Relaxed structures: I-42m Cu2ZnGeS4(001) on 4H SiC(11-20)

2 cells of Cu2ZnGeS4(001) on 1 of SiC(11-20), with [010] along [1-100]; the film is strained by +1.2% and −4.4% in the plane and +2.1% along its normal. The learned potential PET-MAD placed the film on the substrate, for up to three pairs of terminations. DFT then relaxed up to 6 Å on each side of the interface, with the rest of the substrate held and the rest of the film rigid, and the same atoms of each slab alone.

The strained slab of I-42m Cu2ZnGeS4(001) alone (20 Cu, 10 Ge, 40 S and 10 Zn atoms), relaxed in r2SCAN+rVV10:
80
Lattice="5.3243 0 0 0 10.0628 0 0 0 38.4" pbc="T T F"
Cu 1.232 3.399 6.667
Cu 1.231 8.43 6.666
S 2.667 1.909 6.988
S 5.121 4.889 6.988
S 2.666 6.94 6.988
S 5.121 9.92 6.988
Ge 1.232 0.882 8.4
Zn 3.894 3.398 8.35
Ge 1.232 5.914 8.401
Zn 3.894 8.43 8.35
S 5.27 2.126 9.766
S 2.519 4.669 9.766
S 5.27 7.157 9.766
S 2.519 9.7 9.766
Cu 3.898 0.879 11.073
Cu 1.235 3.394 11.116
Cu 3.898 5.91 11.074
Cu 1.235 8.426 11.116
S 2.606 2.172 12.427
S 5.188 4.616 12.427
S 2.606 7.204 12.427
S 5.188 9.647 12.427
Zn 1.23 0.884 13.793
Ge 3.892 3.399 13.796
Zn 1.23 5.915 13.793
Ge 3.892 8.43 13.796
S 5.184 2.177 15.165
S 2.601 4.621 15.164
S 5.184 7.208 15.165
S 2.601 9.653 15.164
Cu 3.895 0.879 16.5
Cu 1.236 3.393 16.493
Cu 3.895 5.91 16.5
Cu 1.236 8.424 16.493
S 2.526 2.1 17.831
S 5.268 4.688 17.83
S 2.526 7.131 17.831
S 5.268 9.72 17.83
Ge 1.23 0.883 19.199
Zn 3.893 3.399 19.197
Ge 1.23 5.914 19.199
Zn 3.893 8.431 19.197
S 5.263 2.106 20.567
S 2.522 4.693 20.569
S 5.263 7.137 20.567
S 2.522 9.724 20.569
Cu 3.898 0.877 21.897
Cu 1.233 3.395 21.903
Cu 3.898 5.909 21.897
Cu 1.233 8.426 21.903
S 2.606 2.172 23.234
S 5.188 4.616 23.234
S 2.606 7.204 23.234
S 5.188 9.647 23.234
Zn 1.23 0.884 24.601
Ge 3.892 3.399 24.603
Zn 1.23 5.915 24.601
Ge 3.892 8.43 24.603
S 5.184 2.177 25.972
S 2.601 4.621 25.971
S 5.184 7.208 25.972
S 2.601 9.653 25.971
Cu 3.897 0.876 27.33
Cu 1.238 3.392 27.287
Cu 3.897 5.908 27.33
Cu 1.238 8.423 27.287
S 2.524 2.124 28.633
S 5.276 4.668 28.631
S 2.524 7.155 28.633
S 5.276 9.7 28.631
Ge 1.236 0.881 30.002
Ge 1.236 5.912 30.002
Zn 3.898 3.399 30.052
Zn 3.898 8.431 30.052
S 5.131 1.913 31.4
S 2.67 4.886 31.402
S 5.131 6.944 31.4
S 2.67 9.918 31.402
Cu 1.234 3.403 31.723
Cu 1.234 8.435 31.723
